Relaxed structures: P42/mnm CrO2(100) on Fm-3m ScB12(110)

3 cells of CrO2(100) on 1 of ScB12(110), with [01-1] along [1-10]; the film is strained by +3.6% and −3.1% in the plane and −0.3% along its normal. The learned potential PET-MAD placed the film on the substrate, for up to three pairs of terminations. DFT then relaxed up to 6 Å on each side of the interface, with the rest of the substrate held and the rest of the film rigid, and the same atoms of each slab alone.

The interface (48 B, 18 Cr, 36 O and 4 Sc atoms), relaxed in r2SCAN+rVV10:
106
Lattice="5.2314 0 0 0 7.3983 0 0 0 38.4" pbc="T T F"
Sc 0.185 0.001 7.63
B 2.054 3.696 7.631
B 3.661 3.702 7.714
B 4.502 2.266 8.069
B 4.503 5.135 8.068
B 0.916 2.587 8.183
B 0.918 4.817 8.186
B 2.35 0.004 8.305
B 3.625 1.009 8.893
B 3.624 6.394 8.891
B 4.913 3.701 9
B 1.843 1.398 9.081
B 1.844 6.004 9.082
B 0.995 0.001 9.945
B 4.506 0.001 9.99
Sc 2.582 3.699 10.132
B 5.098 3.701 10.722
B 1.77 1.331 10.825
B 3.522 1.26 10.753
B 1.771 6.068 10.825
B 3.521 6.141 10.752
B 4.347 2.42 11.647
B 0.875 2.504 11.622
B 0.874 4.896 11.624
B 4.345 4.98 11.646
B 2.589 0.001 11.652
Sc 0.016 0.013 12.333
B 1.864 3.681 12.54
B 3.556 3.696 12.606
B 4.506 5.112 13.331
B 2.417 0.012 13.373
B 4.473 2.332 13.383
B 1.021 4.847 13.495
B 0.98 2.559 13.552
B 3.629 1.021 14.143
B 3.645 6.408 14.078
B 5.131 3.773 14.35
B 1.936 6.022 14.4
B 1.899 1.327 14.459
Sc 2.574 3.647 14.978
B 0.893 7.353 15.07
B 4.419 7.37 15.328
B 3.472 5.919 15.75
B 3.436 1.386 15.853
B 0.44 3.59 16.062
B 1.732 0.899 16.244
B 4.341 4.476 16.238
B 1.766 6.337 16.156
B 4.263 2.74 16.658
B 3.156 7.307 16.818
B 0.651 2.068 16.87
B 1.018 5.048 16.99
O 4.992 2.225 18.014
O 3.399 7.179 18.179
O 1.312 4.839 18.304
Cr 4.693 0.622 19.391
Cr 1.197 3.163 19.396
Cr 2.912 5.619 19.365
O 1.075 1.371 19.997
O 2.818 3.843 19.993
O 4.519 6.307 20.107
O 3.638 1.416 20.593
O 0.128 3.877 20.638
O 1.871 6.344 20.626
Cr 2.075 0.659 21.514
Cr 3.815 3.124 21.524
Cr 0.318 5.595 21.539
O 2.227 2.396 22.304
O 3.968 4.853 22.331
O 0.493 7.333 22.325
O 4.85 2.385 22.848
O 1.36 4.857 22.849
O 3.113 7.324 22.843
Cr 4.669 0.671 23.709
Cr 1.181 3.134 23.707
Cr 2.924 5.603 23.711
O 1 1.415 24.561
O 2.744 3.881 24.561
O 4.487 6.347 24.561
O 3.615 1.415 25.023
O 0.128 3.881 25.023
O 1.872 6.347 25.023
Cr 2.055 0.669 25.89
Cr 3.799 3.135 25.89
Cr 0.311 5.601 25.89
O 2.239 2.389 26.757
O 3.983 4.855 26.757
O 0.495 7.321 26.757
O 4.854 2.389 27.219
O 1.367 4.855 27.219
O 3.111 7.321 27.219
Cr 4.671 0.669 28.086
Cr 1.183 3.135 28.086
Cr 2.927 5.601 28.086
O 1 1.415 28.953
O 2.744 3.881 28.953
O 4.487 6.347 28.953
O 3.615 1.415 29.415
O 0.128 3.881 29.415
O 1.872 6.347 29.415
Cr 2.055 0.669 30.282
Cr 3.799 3.135 30.282
Cr 0.311 5.601 30.282
O 2.239 2.389 31.149
O 3.983 4.855 31.149
O 0.495 7.321 31.149

The strained slab of P42/mnm CrO2(100) alone (18 Cr and 36 O atoms), relaxed in r2SCAN+rVV10:
54
Lattice="5.2314 0 0 0 7.3983 0 0 0 25.92" pbc="T T F"
O 5.202 2.074 6.607
O 1.714 4.54 6.607
O 3.458 7.006 6.607
Cr 4.763 0.517 7.489
Cr 1.276 2.983 7.489
Cr 3.02 5.45 7.489
O 1.285 1.13 8.226
O 3.029 3.596 8.226
O 4.772 6.062 8.226
O 3.84 1.176 8.841
O 0.353 3.642 8.841
O 2.096 6.108 8.841
Cr 2.225 0.475 9.679
Cr 3.969 2.941 9.679
Cr 0.482 5.407 9.679
O 2.394 2.197 10.488
O 4.138 4.663 10.488
O 0.65 7.129 10.488
O 5.01 2.198 11.028
O 1.522 4.664 11.028
O 3.266 7.13 11.028
Cr 4.834 0.475 11.873
Cr 1.346 2.941 11.873
Cr 3.09 5.407 11.873
O 1.166 1.218 12.729
O 2.909 3.684 12.729
O 4.653 6.15 12.729
O 3.781 1.218 13.191
O 0.294 3.684 13.191
O 2.038 6.15 13.191
Cr 2.221 0.472 14.058
Cr 3.965 2.938 14.058
Cr 0.477 5.404 14.058
O 2.405 2.192 14.925
O 4.149 4.658 14.925
O 0.661 7.124 14.925
O 5.02 2.192 15.387
O 1.533 4.658 15.387
O 3.277 7.124 15.387
Cr 4.837 0.472 16.254
Cr 1.349 2.938 16.254
Cr 3.093 5.404 16.254
O 1.166 1.218 17.121
O 2.909 3.684 17.121
O 4.653 6.15 17.121
O 3.781 1.218 17.583
O 0.294 3.684 17.583
O 2.038 6.15 17.583
Cr 2.221 0.472 18.45
Cr 3.965 2.938 18.45
Cr 0.477 5.404 18.45
O 2.405 2.192 19.317
O 4.149 4.658 19.317
O 0.661 7.124 19.317

The interface (48 B, 18 Cr, 36 O and 4 Sc atoms), relaxed in r2SCAN+rVV10:
106
Lattice="5.2314 0 0 0 7.3983 0 0 0 38.4" pbc="T T F"
B 4.293 2.859 7.515
B 4.288 4.542 7.507
B 0.617 5.236 7.536
B 3.065 7.397 7.502
B 0.633 2.181 7.55
B 1.664 0.948 7.895
B 1.661 6.455 7.891
B 3.457 1.476 8.142
B 0.402 3.705 8.203
B 3.448 5.918 8.151
B 4.25 7.396 8.877
B 0.724 0.001 9.004
Sc 2.587 3.695 9.227
B 1.707 1.2 9.884
B 3.465 1.329 9.905
B 0.18 3.701 9.934
B 3.467 6.071 9.91
B 1.712 6.196 9.878
B 4.352 2.498 10.741
B 4.353 4.901 10.743
B 2.7 0 10.755
B 0.889 2.378 10.784
B 0.89 5.022 10.783
Sc 0 0 11.636
B 1.772 3.699 11.636
B 3.459 3.699 11.636
B 2.724 0.001 12.5
B 0.929 2.391 12.535
B 4.387 2.505 12.535
B 4.381 4.893 12.536
B 0.925 5.013 12.531
B 3.501 1.315 13.351
B 0.181 3.704 13.395
B 3.495 6.08 13.355
B 1.731 6.18 13.448
B 1.736 1.221 13.451
Sc 2.619 3.696 14.076
B 0.722 7.397 14.232
B 4.25 7.396 14.399
B 3.381 1.464 15.08
B 0.28 3.709 15.097
B 3.382 5.929 15.085
B 1.605 1 15.325
B 1.609 6.415 15.343
B 2.982 0.005 15.845
B 4.27 2.763 15.85
B 4.239 4.612 15.875
B 0.708 2.283 16.072
B 0.706 5.12 16.087
B 1.45 3.707 16.519
B 3.07 3.749 17.087
Sc 0.021 7.355 17.107
O 1.411 0.735 18.404
O 3.276 3.634 18.408
O 4.832 6.262 18.653
Cr 2.866 1.972 19.623
Cr 4.647 4.524 19.583
Cr 1.087 6.953 19.754
O 1.086 5.187 20.237
O 4.48 2.689 20.28
O 2.731 0.28 20.406
O 1.811 2.766 20.846
O 3.628 5.206 20.918
O 0.108 0.284 20.956
Cr 0.261 2.051 21.801
Cr 2.06 4.458 21.78
Cr 3.737 6.938 21.816
O 3.927 1.282 22.613
O 0.444 3.775 22.57
O 2.177 6.185 22.6
O 1.319 1.29 23.122
O 3.071 3.726 23.118
O 4.799 6.213 23.128
Cr 2.878 2.017 23.985
Cr 4.628 4.489 23.984
Cr 1.131 6.957 23.98
O 2.699 0.302 24.835
O 4.443 2.768 24.835
O 0.956 5.234 24.835
O 0.084 0.302 25.298
O 1.827 2.768 25.298
O 3.571 5.234 25.298
Cr 0.267 2.021 26.165
Cr 2.011 4.488 26.165
Cr 3.755 6.954 26.165
O 3.938 1.275 27.032
O 0.451 3.741 27.032
O 2.195 6.207 27.032
O 1.323 1.275 27.494
O 3.066 3.741 27.494
O 4.81 6.207 27.494
Cr 2.883 2.021 28.361
Cr 4.627 4.488 28.361
Cr 1.139 6.954 28.361
O 2.699 0.302 29.228
O 4.443 2.768 29.228
O 0.956 5.234 29.228
O 0.084 0.302 29.69
O 1.827 2.768 29.69
O 3.571 5.234 29.69
Cr 0.267 2.021 30.557
Cr 2.011 4.488 30.557
Cr 3.755 6.954 30.557
O 3.938 1.275 31.424
O 0.451 3.741 31.424
O 2.195 6.207 31.424
